Relaxed structures from a DFT study of one He atom in hydrogenated amorphous silicon carbide (SiC:H) with 42% H (modelled as Si40C44H60)

They can include metastable forms, forms that only their symmetry keeps from distorting, and reference structures, such as a clean host or a free molecule. Many lattices were held, and may come from another functional. Learned potentials proposed many of the starting structures, and made any amorphous part.

A cell of the film with one added He (44 C, 60 H, 1 He and 40 Si atoms), relaxed in r2SCAN+rVV10:
145
Lattice="10.943 0.0954 0.0464 0.0958 11.2304 -0.11 0.0471 -0.1086 11.5707" pbc="T T T"
Si 9.607 3.103 0.028
Si 8.381 5.739 0.041
H 0.737 7.313 0.016
C 7.876 3.945 0.061
H 7.148 7.88 0.103
H 7.894 10.867 0.062
H 3.061 1.06 0.171
C 6.872 6.823 0.217
H 5.599 10.993 0.237
Si 4.018 4.332 0.376
H 10.061 9.67 0.406
C 10.851 10.414 0.561
Si 1.581 9.5 0.702
Si 3.062 6.857 0.84
C 1.384 7.654 0.829
H 2.777 3.824 1.036
H 10.597 5.912 1.062
C 4.477 8.048 1.159
C 6.996 1.777 1.51
C 9.583 5.894 1.475
H 10.608 10.987 1.467
H 6.043 1.238 1.612
Si 6.919 3.695 1.683
C 5.337 4.803 1.67
Si 5.818 6.733 1.727
H 0.342 2.843 1.787
C 10.186 2.958 1.81
H 0.901 7.371 1.766
H 2.991 5.921 1.998
H 9.433 6.863 1.951
H 2.893 11.168 1.951
C 2.504 10.167 2.18
H 9.838 2.054 2.326
He 7.919 9.958 2.347
H 7.598 1.405 2.354
H 4.853 4.509 2.61
Si 3.866 8.978 2.641
Si 9.558 4.494 2.718
H 10.174 8.507 2.738
H 7.664 7.625 3.013
H 1.841 10.283 3.046
C 7.79 4.219 3.301
H 4.659 1.084 3.395
C 6.713 7.19 3.366
H 3.166 7.858 3.372
H 9.342 0.156 3.839
H 10.492 4.782 3.847
C 10.404 8.187 3.759
H 7.824 3.319 3.944
H 10.209 7.12 3.864
H 0.543 8.235 3.857
C 4.996 9.666 3.913
H 4.631 5.573 3.994
H 0.169 10.862 3.984
H 2.154 1.405 4.131
H 5.334 2.745 4.309
H 7.534 0.423 4.414
Si 7.026 5.637 4.353
Si 5.103 0.205 4.504
C 10.121 11.01 4.499
Si 6.215 8.501 4.68
C 5.202 5.36 4.908
Si 9.61 9.294 5.015
H 2.661 3.68 5.07
C 6.79 0.611 5.195
H 9.256 5.79 5.236
H 2.473 9.021 5.289
H 6.858 1.671 5.448
H 2.918 6.63 5.378
Si 4.981 3.611 5.452
C 7.781 9.125 5.508
Si 3.881 9.492 5.457
Si 2.507 1.388 5.582
H 9.819 2.284 5.619
H 0.99 5.756 5.84
C 8.298 5.944 5.755
C 3.839 0.123 5.912
C 3.143 3.171 5.936
Si 10.152 0.909 6.086
H 0.291 4.162 6.091
Si 4.225 6.466 6.08
H 1.321 10.835 6.112
C 5.007 8.146 6.225
C 1.047 0.658 6.523
Si 7.415 10.735 6.518
C 0.818 4.982 6.596
Si 8.417 7.712 6.632
H 0.109 8.004 6.719
C 10.11 8.654 6.719
C 6.264 3.65 6.82
Si 7.937 4.546 7.053
H 6.496 2.645 7.181
Si 2.425 4.317 7.309
H 10.001 3.083 7.425
H 0.148 5.383 7.364
C 8.95 0.276 7.458
H 5.305 1.615 7.516
Si 4.523 0.386 7.6
C 3.819 5.554 7.673
C 5.981 10.384 7.821
Si 5.739 8.483 7.95
C 9.099 3.286 8.012
H 1.378 7.092 7.994
H 2.813 9.418 8.046
Si 9.928 9.977 8.099
Si 5.133 4.295 8.187
C 7.467 7.755 8.259
Si 1.372 0.637 8.352
H 0.53 1.746 8.84
H 9.487 3.898 8.834
Si 7.729 5.958 8.809
C 3.221 0.854 8.936
Si 8.676 1.612 8.862
C 1.688 7.303 9.022
C 0.52 10.412 9.018
C 2.154 3.679 9.068
Si 3.412 6.56 9.226
Si 1.885 9.149 9.212
Si 3.739 2.698 9.341
H 1.226 3.15 9.255
Si 8.195 9.144 9.419
C 6.279 4.922 9.498
C 4.851 7.764 9.492
Si 6.553 10.893 9.511
H 2.108 4.581 9.688
H 10.013 5.348 9.735
H 0.955 6.832 9.682
C 7.032 1.477 9.791
C 9.201 6.039 9.969
H 9.62 7.049 9.952
Si 6.538 3.267 10.405
Si 5.577 6.299 10.505
Si 3.459 0.032 10.637
C 9.532 1.406 10.624
H 8.637 8.644 10.744
Si 10.935 0.215 10.787
C 2.727 9.602 10.782
C 5.28 10.55 10.829
C 4.769 2.865 10.937
H 1.205 0.949 11.005
H 10.639 3.915 10.975
C 3.788 5.785 10.953
Si 4.47 8.862 11.003
Si 7.87 0.982 11.451
H 4.768 1.972 11.568

A cell of the film with one added He (44 C, 60 H, 1 He and 40 Si atoms), relaxed in r2SCAN+rVV10:
145
Lattice="10.943 0.0954 0.0464 0.0958 11.2304 -0.11 0.0471 -0.1086 11.5707" pbc="T T T"
H 4.721 2.087 0.001
Si 9.605 3.101 0.036
Si 8.383 5.738 0.045
H 0.739 7.311 0.017
C 7.875 3.945 0.065
H 7.154 7.882 0.105
H 7.898 10.864 0.096
H 3.063 1.062 0.172
C 6.875 6.825 0.217
H 5.6 10.998 0.236
Si 4.018 4.339 0.369
H 10.064 9.668 0.406
C 10.854 10.412 0.562
Si 1.583 9.5 0.702
Si 3.069 6.864 0.833
C 1.388 7.653 0.828
H 2.772 3.831 1.015
H 10.597 5.906 1.075
C 4.482 8.055 1.154
C 6.987 1.779 1.512
C 9.581 5.891 1.484
H 10.61 10.984 1.468
H 6.032 1.242 1.606
Si 6.912 3.696 1.683
C 5.333 4.808 1.668
Si 5.818 6.736 1.725
H 0.333 2.837 1.798
C 10.177 2.956 1.821
H 0.909 7.368 1.767
H 3.012 5.93 1.987
H 9.431 6.861 1.958
H 2.892 11.169 1.952
C 2.505 10.168 2.18
H 9.827 2.052 2.336
H 7.583 1.401 2.359
H 4.846 4.514 2.607
Si 3.87 8.981 2.639
Si 9.544 4.491 2.727
H 10.17 8.51 2.737
H 7.662 7.635 3.01
H 1.842 10.281 3.047
C 7.776 4.218 3.303
He 1.837 4.363 3.259
H 4.658 1.088 3.397
C 6.712 7.194 3.365
H 3.173 7.858 3.368
H 9.34 0.152 3.837
C 10.407 8.191 3.756
H 7.81 3.319 3.946
H 10.451 4.78 3.872
H 10.216 7.123 3.863
H 0.545 8.245 3.851
C 4.997 9.669 3.911
H 4.629 5.568 3.995
H 0.169 10.866 3.981
H 2.16 1.418 4.137
H 5.332 2.746 4.314
H 7.532 0.419 4.41
Si 7.024 5.64 4.354
Si 5.104 0.208 4.505
C 10.121 11.013 4.498
Si 6.217 8.505 4.678
C 5.2 5.36 4.91
Si 9.612 9.297 5.013
H 2.671 3.678 5.096
C 6.792 0.613 5.193
H 9.254 5.794 5.233
H 2.476 9.022 5.287
H 6.864 1.673 5.443
H 2.918 6.634 5.38
Si 4.985 3.612 5.46
C 7.783 9.127 5.508
Si 3.883 9.493 5.456
Si 2.511 1.39 5.589
H 9.821 2.287 5.62
H 1 5.747 5.835
C 8.298 5.947 5.754
C 3.841 0.122 5.914
C 3.153 3.166 5.955
Si 10.153 0.912 6.085
H 0.302 4.154 6.09
Si 4.226 6.468 6.08
H 1.322 10.836 6.112
C 5.011 8.148 6.224
C 1.048 0.659 6.523
Si 7.417 10.738 6.518
C 0.825 4.976 6.594
Si 8.419 7.714 6.631
H 0.111 8.006 6.717
C 10.112 8.656 6.718
C 6.271 3.652 6.823
Si 7.942 4.548 7.054
H 6.502 2.647 7.185
Si 2.43 4.317 7.319
H 10.006 3.082 7.43
H 0.151 5.381 7.356
C 8.952 0.279 7.458
H 5.308 1.618 7.516
Si 4.526 0.388 7.601
C 3.823 5.557 7.674
C 5.985 10.386 7.821
Si 5.743 8.486 7.949
C 9.104 3.287 8.016
H 1.382 7.096 7.992
H 2.815 9.424 8.046
Si 9.931 9.979 8.098
Si 5.137 4.298 8.189
C 7.472 7.757 8.26
Si 1.373 0.64 8.353
H 0.532 1.75 8.84
H 9.492 3.899 8.837
Si 7.736 5.96 8.811
C 3.223 0.857 8.936
Si 8.679 1.613 8.867
C 1.692 7.307 9.019
C 0.521 10.415 9.018
C 2.158 3.683 9.078
Si 3.417 6.567 9.224
Si 1.887 9.153 9.212
Si 3.742 2.701 9.342
H 1.23 3.153 9.264
Si 8.199 9.147 9.419
C 6.285 4.925 9.499
C 4.856 7.77 9.49
Si 6.555 10.896 9.512
H 2.113 4.584 9.7
H 10.018 5.349 9.741
H 0.961 6.834 9.68
C 7.036 1.476 9.795
C 9.206 6.039 9.975
H 9.624 7.049 9.96
Si 6.541 3.268 10.407
Si 5.583 6.304 10.502
Si 3.461 0.035 10.637
C 9.531 1.404 10.631
H 8.642 8.645 10.743
Si 10.936 0.215 10.789
C 2.729 9.604 10.781
C 5.282 10.554 10.829
C 4.772 2.868 10.937
C 3.794 5.791 10.947
H 1.206 0.95 11.007
H 10.64 3.912 10.986
Si 4.474 8.867 11.001
Si 7.869 0.978 11.459

A cell of the film with one added He (44 C, 60 H, 1 He and 40 Si atoms), relaxed in r2SCAN+rVV10:
145
Lattice="10.943 0.0954 0.0464 0.0958 11.2304 -0.11 0.0471 -0.1086 11.5707" pbc="T T T"
Si 9.6 3.092 0.024
Si 8.378 5.731 0.034
H 0.732 7.307 0.007
C 7.871 3.938 0.055
H 7.149 7.876 0.099
H 7.89 10.856 0.092
H 3.058 1.054 0.171
C 6.869 6.819 0.208
H 5.595 10.986 0.233
Si 4.009 4.338 0.346
H 10.056 9.657 0.409
C 10.845 10.403 0.562
Si 1.576 9.491 0.698
Si 3.059 6.853 0.827
C 1.38 7.646 0.82
H 2.734 3.856 0.942
H 10.594 5.9 1.054
C 4.474 8.044 1.15
C 6.982 1.773 1.507
C 9.58 5.885 1.468
H 10.604 10.974 1.469
H 6.026 1.238 1.601
Si 6.909 3.69 1.674
C 5.324 4.798 1.655
Si 5.811 6.727 1.716
H 0.336 2.834 1.781
C 10.179 2.949 1.806
H 0.898 7.36 1.757
H 9.432 6.854 1.943
H 2.886 11.16 1.948
H 2.987 5.911 1.981
C 2.499 10.158 2.176
H 9.832 2.046 2.324
H 7.577 1.395 2.354
H 4.842 4.509 2.596
Si 3.863 8.972 2.634
Si 9.551 4.485 2.711
H 10.159 8.506 2.73
He 3.111 3.003 2.959
H 7.655 7.629 3
H 1.836 10.271 3.042
C 7.782 4.214 3.292
H 4.649 1.075 3.396
C 6.707 7.186 3.356
H 3.166 7.849 3.363
C 10.397 8.184 3.749
H 9.338 0.148 3.835
H 10.484 4.772 3.842
H 0.536 8.233 3.84
H 7.812 3.314 3.934
H 10.201 7.117 3.854
C 4.99 9.66 3.907
H 4.625 5.562 3.985
H 0.166 10.859 3.982
H 2.118 1.358 4.152
H 5.334 2.734 4.308
Si 7.022 5.632 4.344
H 7.523 0.406 4.404
Si 5.095 0.198 4.504
C 10.117 11.007 4.496
Si 6.212 8.496 4.671
C 5.197 5.35 4.898
Si 9.606 9.29 5.008
H 2.647 3.669 5.077
C 6.785 0.602 5.189
H 9.251 5.783 5.226
H 2.47 9.011 5.283
H 6.858 1.662 5.437
Si 4.976 3.602 5.447
H 2.915 6.625 5.37
C 7.778 9.118 5.502
Si 3.877 9.481 5.453
Si 2.496 1.37 5.591
H 9.818 2.279 5.621
C 8.294 5.936 5.746
H 0.987 5.745 5.833
C 3.833 0.11 5.915
C 3.136 3.156 5.934
Si 10.147 0.902 6.086
H 0.287 4.153 6.089
Si 4.222 6.458 6.071
H 1.311 10.823 6.124
C 5.006 8.138 6.218
C 1.038 0.647 6.534
Si 7.411 10.729 6.513
C 0.815 4.973 6.591
Si 8.415 7.705 6.624
H 0.106 7.998 6.71
C 10.107 8.648 6.712
C 6.26 3.642 6.813
Si 7.933 4.537 7.045
H 6.492 2.636 7.174
Si 2.422 4.309 7.306
H 10 3.076 7.432
H 0.147 5.378 7.359
C 8.944 0.268 7.454
H 5.299 1.608 7.515
Si 4.519 0.377 7.6
C 3.816 5.547 7.663
C 5.98 10.377 7.816
Si 5.738 8.478 7.941
C 9.093 3.276 8.012
H 1.377 7.092 7.982
H 2.806 9.417 8.042
Si 9.924 9.969 8.095
Si 5.13 4.288 8.18
C 7.466 7.747 8.252
Si 1.365 0.63 8.36
H 9.473 3.889 8.836
Si 7.728 5.95 8.801
C 3.216 0.847 8.935
Si 8.671 1.601 8.861
H 0.526 1.739 8.851
C 1.687 7.299 9.011
C 0.512 10.403 9.02
C 2.152 3.674 9.065
Si 3.412 6.56 9.213
Si 1.88 9.144 9.209
Si 3.736 2.691 9.334
H 1.223 3.147 9.254
Si 8.193 9.136 9.415
C 6.278 4.917 9.491
C 4.85 7.764 9.48
Si 6.549 10.885 9.508
H 2.109 4.577 9.685
H 10.011 5.338 9.73
H 0.957 6.821 9.669
C 7.028 1.466 9.79
H 9.619 7.039 9.946
C 9.199 6.03 9.963
Si 6.535 3.26 10.399
Si 5.578 6.3 10.492
Si 3.455 0.026 10.636
C 9.523 1.393 10.625
H 8.639 8.634 10.737
Si 10.927 0.204 10.789
C 2.722 9.596 10.777
C 5.276 10.544 10.826
C 4.766 2.861 10.927
C 3.79 5.792 10.935
H 1.197 0.937 11.009
H 10.633 3.901 10.969
Si 4.466 8.857 10.995
Si 7.862 0.969 11.454
H 4.758 1.975 11.568

A cell of the film with one added He (44 C, 60 H, 1 He and 40 Si atoms), relaxed in r2SCAN+rVV10:
145
Lattice="10.943 0.0954 0.0464 0.0958 11.2304 -0.11 0.0471 -0.1086 11.5707" pbc="T T T"
H 4.719 2.089 0.001
Si 9.607 3.097 0.03
Si 8.385 5.736 0.039
H 0.74 7.312 0.01
C 7.878 3.943 0.06
H 7.156 7.881 0.104
H 7.897 10.861 0.097
H 3.065 1.059 0.175
C 6.877 6.824 0.213
H 5.602 10.992 0.238
Si 4.016 4.343 0.351
H 10.063 9.664 0.413
C 10.852 10.409 0.567
Si 1.583 9.496 0.702
Si 3.066 6.858 0.832
C 1.387 7.65 0.824
H 2.742 3.857 0.947
H 10.601 5.904 1.06
C 4.48 8.049 1.155
C 6.989 1.778 1.511
C 9.587 5.889 1.473
H 10.611 10.98 1.473
H 6.033 1.243 1.605
Si 6.916 3.696 1.678
C 5.331 4.804 1.659
Si 5.818 6.733 1.721
H 0.341 2.836 1.789
C 10.185 2.953 1.812
H 0.904 7.365 1.761
H 9.44 6.859 1.948
H 2.994 5.916 1.986
H 2.889 11.165 1.957
C 2.504 10.162 2.182
H 9.835 2.05 2.329
H 7.584 1.401 2.358
H 4.85 4.516 2.601
Si 3.869 8.976 2.639
Si 9.558 4.49 2.717
H 10.166 8.512 2.734
He 3.117 3.088 2.999
H 7.662 7.633 3.006
H 1.84 10.271 3.048
C 7.788 4.219 3.297
H 4.656 1.082 3.4
C 6.713 7.191 3.361
H 3.173 7.853 3.369
H 9.343 0.154 3.839
H 10.489 4.778 3.848
H 0.543 8.238 3.846
C 10.403 8.19 3.753
H 7.818 3.319 3.939
H 10.208 7.123 3.858
C 4.997 9.666 3.911
H 4.631 5.565 3.989
H 0.172 10.865 3.985
H 2.13 1.371 4.154
H 5.338 2.739 4.315
Si 7.028 5.637 4.349
H 7.529 0.411 4.408
Si 5.102 0.204 4.508
C 10.124 11.012 4.5
Si 6.218 8.502 4.675
C 5.202 5.355 4.903
Si 9.613 9.295 5.012
H 2.654 3.675 5.09
C 6.791 0.608 5.193
H 9.257 5.788 5.231
H 2.476 9.017 5.288
H 6.866 1.668 5.441
H 2.92 6.63 5.375
Si 4.982 3.607 5.455
C 7.784 9.124 5.506
Si 3.883 9.487 5.457
Si 2.504 1.377 5.596
H 9.825 2.285 5.625
H 0.994 5.749 5.841
C 8.3 5.942 5.751
C 3.84 0.116 5.918
C 3.143 3.162 5.945
Si 10.154 0.908 6.09
H 0.293 4.157 6.098
Si 4.228 6.463 6.076
H 1.318 10.829 6.126
C 5.012 8.143 6.222
C 1.045 0.652 6.536
Si 7.418 10.734 6.518
C 0.822 4.977 6.6
Si 8.421 7.711 6.629
H 0.113 8.004 6.714
C 10.114 8.653 6.716
C 6.268 3.648 6.819
Si 7.941 4.543 7.05
H 6.499 2.642 7.18
Si 2.428 4.314 7.315
H 10.007 3.082 7.437
H 0.153 5.383 7.366
C 8.951 0.274 7.458
H 5.306 1.613 7.519
Si 4.526 0.383 7.604
C 3.823 5.552 7.669
C 5.986 10.382 7.821
Si 5.745 8.484 7.945
C 9.1 3.282 8.016
H 1.385 7.098 7.986
H 2.813 9.424 8.046
Si 9.931 9.974 8.099
Si 5.137 4.294 8.186
C 7.473 7.753 8.257
Si 1.372 0.636 8.363
H 9.48 3.894 8.842
Si 7.736 5.956 8.806
C 3.223 0.853 8.939
Si 8.678 1.606 8.866
H 0.534 1.746 8.853
C 1.694 7.305 9.015
C 0.519 10.409 9.024
C 2.16 3.68 9.074
Si 3.42 6.566 9.218
Si 1.887 9.15 9.213
Si 3.743 2.696 9.339
H 1.231 3.152 9.264
Si 8.2 9.142 9.419
C 6.285 4.922 9.496
C 4.858 7.77 9.485
Si 6.555 10.891 9.512
H 2.117 4.582 9.695
H 10.019 5.345 9.734
H 0.963 6.828 9.673
C 7.036 1.471 9.794
C 9.207 6.036 9.968
H 9.626 7.046 9.951
Si 6.543 3.265 10.403
Si 5.586 6.305 10.497
Si 3.462 0.032 10.64
C 9.531 1.399 10.63
H 8.645 8.639 10.741
Si 10.934 0.21 10.793
C 2.73 9.601 10.782
C 5.283 10.549 10.83
C 4.774 2.866 10.931
C 3.798 5.797 10.94
H 1.205 0.943 11.012
H 10.641 3.906 10.975
Si 4.473 8.863 11
Si 7.869 0.974 11.459

A cell of the film with one added He (44 C, 60 H, 1 He and 40 Si atoms), relaxed in r2SCAN+rVV10:
145
Lattice="10.943 0.0954 0.0464 0.0958 11.2304 -0.11 0.0471 -0.1086 11.5707" pbc="T T T"
H 4.729 2.099 -0.001
Si 9.617 3.121 0.032
Si 8.391 5.757 0.045
H 0.748 7.329 0.02
C 7.886 3.964 0.065
H 7.156 7.899 0.104
H 7.905 10.885 0.064
H 3.072 1.077 0.175
C 6.881 6.842 0.22
H 5.608 11.011 0.24
Si 4.027 4.35 0.379
H 10.072 9.681 0.402
C 10.859 10.428 0.562
Si 1.59 9.517 0.705
Si 3.072 6.875 0.844
C 1.394 7.671 0.833
H 2.785 3.843 1.038
H 10.607 5.933 1.067
C 4.487 8.067 1.162
C 6.999 1.794 1.513
C 9.592 5.912 1.479
H 10.61 10.995 1.469
H 6.037 1.269 1.59
Si 6.929 3.713 1.686
C 5.347 4.821 1.674
Si 5.827 6.751 1.73
H 0.345 2.845 1.797
C 10.19 2.972 1.816
H 0.911 7.389 1.77
H 3.001 5.939 2.002
H 9.44 6.88 1.958
H 2.9 11.186 1.956
C 2.512 10.185 2.184
H 9.829 2.072 2.331
He 7.909 9.975 2.287
H 7.577 1.403 2.366
H 4.863 4.527 2.613
Si 3.876 8.997 2.644
Si 9.568 4.511 2.721
H 10.192 8.524 2.744
H 7.675 7.645 3.015
H 1.849 10.297 3.05
C 7.8 4.238 3.305
H 4.668 1.104 3.398
C 6.723 7.209 3.369
H 3.177 7.876 3.375
H 9.355 0.167 3.838
H 10.503 4.8 3.849
C 10.42 8.204 3.765
H 7.834 3.338 3.947
H 10.226 7.137 3.87
H 0.558 8.254 3.867
C 5.005 9.685 3.915
H 4.642 5.593 3.997
H 0.181 10.878 3.989
H 2.163 1.423 4.134
H 5.345 2.765 4.311
H 7.543 0.436 4.415
Si 7.037 5.656 4.356
Si 5.113 0.225 4.507
C 10.132 11.027 4.501
Si 6.225 8.521 4.681
C 5.212 5.379 4.911
Si 9.622 9.312 5.018
H 2.671 3.699 5.072
C 6.801 0.629 5.196
H 9.267 5.808 5.239
H 2.484 9.041 5.292
H 6.872 1.689 5.447
H 2.928 6.65 5.381
Si 4.992 3.631 5.455
C 7.792 9.143 5.511
Si 3.891 9.511 5.46
Si 2.517 1.408 5.585
H 9.828 2.302 5.622
H 0.999 5.774 5.84
C 8.309 5.963 5.758
C 3.849 0.142 5.915
C 3.153 3.191 5.937
Si 10.162 0.927 6.088
H 0.301 4.181 6.095
Si 4.235 6.485 6.082
H 1.331 10.855 6.116
C 5.018 8.166 6.228
C 1.057 0.678 6.526
Si 7.425 10.754 6.521
C 0.828 5.001 6.598
Si 8.427 7.731 6.635
H 0.119 8.022 6.722
C 10.12 8.672 6.723
C 6.274 3.669 6.822
Si 7.947 4.564 7.056
H 6.506 2.663 7.182
Si 2.435 4.337 7.31
H 10.013 3.101 7.43
H 0.159 5.404 7.365
C 8.96 0.294 7.46
H 5.317 1.634 7.521
Si 4.533 0.405 7.603
C 3.829 5.573 7.676
C 5.991 10.402 7.824
C 9.11 3.303 8.015
H 1.387 7.11 7.998
Si 5.749 8.502 7.953
H 2.823 9.437 8.049
Si 9.938 9.995 8.102
Si 5.143 4.313 8.19
C 7.477 7.773 8.262
Si 1.382 0.656 8.356
H 0.54 1.764 8.846
H 9.496 3.915 8.838
Si 7.739 5.976 8.812
C 3.231 0.873 8.94
Si 8.686 1.63 8.866
C 1.698 7.322 9.025
C 0.53 10.431 9.021
C 2.164 3.698 9.069
Si 3.422 6.579 9.229
Si 1.895 9.167 9.215
Si 3.748 2.717 9.343
H 1.236 3.168 9.255
Si 8.205 9.162 9.422
C 6.29 4.94 9.502
C 4.861 7.782 9.495
Si 6.563 10.912 9.515
H 2.116 4.6 9.689
H 10.023 5.364 9.739
H 0.966 6.85 9.686
C 7.043 1.494 9.795
C 9.212 6.056 9.973
H 9.631 7.066 9.955
Si 6.548 3.285 10.409
Si 5.587 6.317 10.508
Si 3.469 0.05 10.64
C 9.542 1.425 10.628
H 8.647 8.661 10.746
Si 10.944 0.233 10.79
C 2.737 9.62 10.785
C 5.291 10.567 10.833
C 4.778 2.883 10.939
H 1.215 0.965 11.012
H 10.652 3.932 10.983
C 3.798 5.803 10.956
Si 4.48 8.88 11.006
Si 7.881 1 11.456

A cell of the film with one added He (44 C, 60 H, 1 He and 40 Si atoms), relaxed in r2SCAN+rVV10:
145
Lattice="10.943 0.0954 0.0464 0.0958 11.2304 -0.11 0.0471 -0.1086 11.5707" pbc="T T T"
C 7.875 3.953 0.042
Si 8.376 5.748 0.023
H 0.733 7.322 0.012
H 7.134 7.884 0.089
H 7.9 10.873 0.096
H 3.064 1.056 0.175
C 6.863 6.825 0.204
H 5.604 10.978 0.24
Si 4.013 4.332 0.366
H 10.061 9.674 0.417
C 10.852 10.418 0.569
Si 1.582 9.501 0.704
Si 3.057 6.856 0.834
C 1.381 7.656 0.827
H 2.774 3.82 1.028
H 10.593 5.928 1.036
C 4.472 8.047 1.153
H 5.992 1.29 1.534
C 6.969 1.792 1.49
C 9.58 5.913 1.453
H 10.614 10.988 1.476
H 0.401 3.02 1.671
C 10.248 3.024 1.743
Si 6.918 3.709 1.663
C 5.332 4.809 1.657
Si 5.812 6.737 1.717
H 0.897 7.371 1.763
H 9.43 6.885 1.921
H 2.984 5.919 1.991
H 2.896 11.168 1.951
H 10.029 2.073 2.233
C 2.508 10.167 2.18
H 7.512 1.368 2.345
H 4.855 4.507 2.598
Si 3.869 8.978 2.638
Si 9.56 4.512 2.692
H 10.198 8.487 2.766
H 7.656 7.653 2.994
H 1.846 10.283 3.046
C 7.785 4.257 3.271
H 4.668 1.089 3.397
C 6.709 7.211 3.352
H 3.172 7.858 3.372
H 9.526 11.265 3.714
He 8.843 1.878 3.797
H 10.485 4.791 3.83
C 10.416 8.14 3.78
H 7.768 3.389 3.943
H 10.2 7.076 3.859
H 0.556 8.167 3.889
C 4.999 9.67 3.907
H 4.626 5.576 3.98
H 2.145 1.386 4.137
H 0.242 10.771 4.055
H 5.343 2.746 4.298
Si 7.026 5.66 4.332
H 7.534 0.335 4.407
Si 5.111 0.206 4.504
C 10.178 10.946 4.529
Si 6.22 8.507 4.674
C 5.202 5.364 4.891
Si 9.632 9.249 5.041
H 2.655 3.669 5.054
C 6.806 0.587 5.185
H 9.251 5.79 5.235
H 2.477 9.03 5.284
H 6.915 1.651 5.403
Si 4.981 3.614 5.436
H 2.917 6.635 5.368
C 7.791 9.112 5.513
Si 3.886 9.494 5.452
Si 2.512 1.377 5.585
H 9.885 2.25 5.659
C 8.29 5.94 5.747
H 0.985 5.75 5.823
C 3.851 0.123 5.913
C 3.142 3.167 5.921
Si 10.183 0.865 6.102
H 0.288 4.156 6.08
Si 4.224 6.467 6.068
H 1.365 10.803 6.14
C 5.009 8.147 6.219
C 1.072 0.625 6.539
Si 7.424 10.723 6.521
C 0.816 4.978 6.581
Si 8.407 7.697 6.641
C 10.107 8.617 6.749
C 6.258 3.646 6.807
H 0.097 7.955 6.76
Si 7.928 4.539 7.042
H 6.487 2.637 7.159
Si 2.423 4.315 7.293
H 0.147 5.381 7.35
H 9.991 3.075 7.413
C 8.958 0.255 7.463
H 5.314 1.611 7.527
Si 4.53 0.383 7.603
C 3.815 5.553 7.661
C 5.985 10.377 7.822
Si 5.733 8.48 7.947
C 9.09 3.277 8.001
H 1.371 7.091 7.994
H 2.808 9.413 8.049
Si 9.928 9.956 8.115
Si 5.127 4.29 8.175
C 7.455 7.75 8.264
Si 1.38 0.624 8.364
H 0.533 1.735 8.839
H 9.478 3.891 8.821
Si 7.718 5.951 8.8
C 3.226 0.848 8.94
Si 8.675 1.601 8.857
C 1.682 7.298 9.022
C 0.518 10.403 9.028
C 2.151 3.675 9.051
H 1.222 3.146 9.234
Si 3.406 6.556 9.218
Si 1.883 9.143 9.217
Si 3.735 2.696 9.331
Si 8.189 9.134 9.429
C 6.27 4.919 9.488
C 4.841 7.762 9.486
Si 6.553 10.887 9.514
H 2.1 4.576 9.672
H 10.005 5.353 9.717
H 0.952 6.823 9.681
C 7.032 1.47 9.788
C 9.195 6.044 9.95
H 9.612 7.054 9.922
Si 6.534 3.265 10.394
Si 5.569 6.296 10.496
Si 3.463 0.028 10.641
C 9.53 1.404 10.62
Si 10.933 0.215 10.791
H 8.629 8.636 10.754
C 2.727 9.6 10.783
C 5.282 10.543 10.832
C 4.764 2.866 10.927
H 10.617 3.925 10.878
C 3.78 5.783 10.945
H 1.205 0.949 11.006
Si 4.466 8.858 10.999
Si 7.87 0.985 11.451
H 4.759 1.972 11.555
Si 9.659 3.015 11.553
